Relaxed crystal structures

Cd2AlTaO6 (P21/c), relaxed in r2SCAN:
{"group": "P2_1/n", "cell": {"a": 5.299, "b": 5.407, "c": 7.597, "beta": 89.91}, "sites": [["Cd", "4e", 0.9913, 0.036, 0.2503], ["Al", "2c", 0, 0.5, 0], ["Ta", "2b", 0.5, 0, 0], ["O", "4e", 0.0888, 0.474, 0.2451], ["O", "4e", 0.7098, 0.2978, 0.0468], ["O", "4e", 0.1995, 0.2114, 0.9543]]}

Cd2ScTaO6 (P21/c), relaxed in r2SCAN:
{"group": "P2_1/n", "cell": {"a": 5.437, "b": 5.593, "c": 7.868, "beta": 90.09}, "sites": [["Cd", "4e", 0.9896, 0.0453, 0.2499], ["Sc", "2c", 0, 0.5, 0], ["Ta", "2b", 0.5, 0, 0], ["O", "4e", 0.1054, 0.4566, 0.2577], ["O", "4e", 0.6846, 0.2963, 0.0587], ["O", "4e", 0.2011, 0.1898, 0.9467]]}

CdSiO3 (P-1), relaxed in r2SCAN:
{"group": "P-1", "cell": {"a": 7.761, "b": 7.278, "c": 6.977, "alpha": 90.06, "beta": 94.65, "gamma": 103.65}, "sites": [["Cd", "2i", 0.1995, 0.4217, 0.7507], ["Cd", "2i", 0.2032, 0.9305, 0.7539], ["Cd", "2i", 0.4971, 0.7489, 0.512], ["Si", "2i", 0.1801, 0.3836, 0.2607], ["Si", "2i", 0.1793, 0.9558, 0.2614], ["Si", "2i", 0.3975, 0.7241, 0.0463], ["O", "2i", 0.3064, 0.4534, 0.4573], ["O", "2i", 0.3038, 0.9474, 0.4581], ["O", "2i", 0.5729, 0.7705, 0.195], ["O", "2i", 0.9738, 0.3744, 0.2715], ["O", "2i", 0.9709, 0.864, 0.2714], ["O", "2i", 0.4089, 0.7295, 0.8171], ["O", "2i", 0.1991, 0.1739, 0.2014], ["O", "2i", 0.2654, 0.8676, 0.0853], ["O", "2i", 0.271, 0.5119, 0.0841]]}

Cd2AlPaO6 (P21/c), relaxed in r2SCAN:
{"group": "P2_1/n", "cell": {"a": 5.433, "b": 5.602, "c": 7.929, "beta": 89.4}, "sites": [["Cd", "4e", 0.9891, 0.0415, 0.2513], ["Al", "2c", 0, 0.5, 0], ["Pa", "2b", 0.5, 0, 0], ["O", "4e", 0.1069, 0.4502, 0.2323], ["O", "4e", 0.7122, 0.3163, 0.0527], ["O", "4e", 0.178, 0.2141, 0.9384]]}

Cd2HfSiO6 (P21/c), relaxed in r2SCAN:
{"group": "P2_1/n", "cell": {"a": 5.279, "b": 5.374, "c": 7.558, "beta": 89.75}, "sites": [["Cd", "4e", 0.9918, 0.0329, 0.25], ["Si", "2c", 0, 0.5, 0], ["Hf", "2b", 0.5, 0, 0], ["O", "4e", 0.0865, 0.4752, 0.2312], ["O", "4e", 0.7278, 0.3077, 0.0441], ["O", "4e", 0.1876, 0.227, 0.9537]]}

Cd2AlTaO6 (R3), relaxed in r2SCAN:
{"group": "R3", "cell": {"a": 5.233, "c": 14.95}, "sites": [["Cd", "3a", 0, 0, 0.363], ["Cd", "3a", 0, 0, 0.6334], ["Ta", "3a", 0, 0, 0.1548], ["Al", "3a", 0, 0, 0.8446], ["O", "9b", 0.3287, 0.052, 0.2397], ["O", "9b", 0.6886, 0.9627, 0.7609]]}

Cd2AlTaO6 (R-3), relaxed in r2SCAN:
{"group": "R-3", "cell": {"a": 5.337, "c": 13.342}, "sites": [["Cd", "6c", 0, 0, 0.253], ["Al", "3a", 0, 0, 0], ["Ta", "3b", 0, 0, 0.5], ["O", "18f", 0.0064, 0.4181, 0.7483]]}

Cd2InTaO6 (R3), no spin, relaxed in r2SCAN:
{"group": "R3", "cell": {"a": 5.538, "c": 14.183}, "sites": [["Cd", "3a", 0, 0, 0.28], ["Cd", "3a", 0, 0, 0.7729], ["In", "3a", 0, 0, 0.0055], ["Ta", "3a", 0, 0, 0.5048], ["O", "9b", 0.0556, 0.3269, 0.5756], ["O", "9b", 0.9583, 0.6957, 0.4138]]}
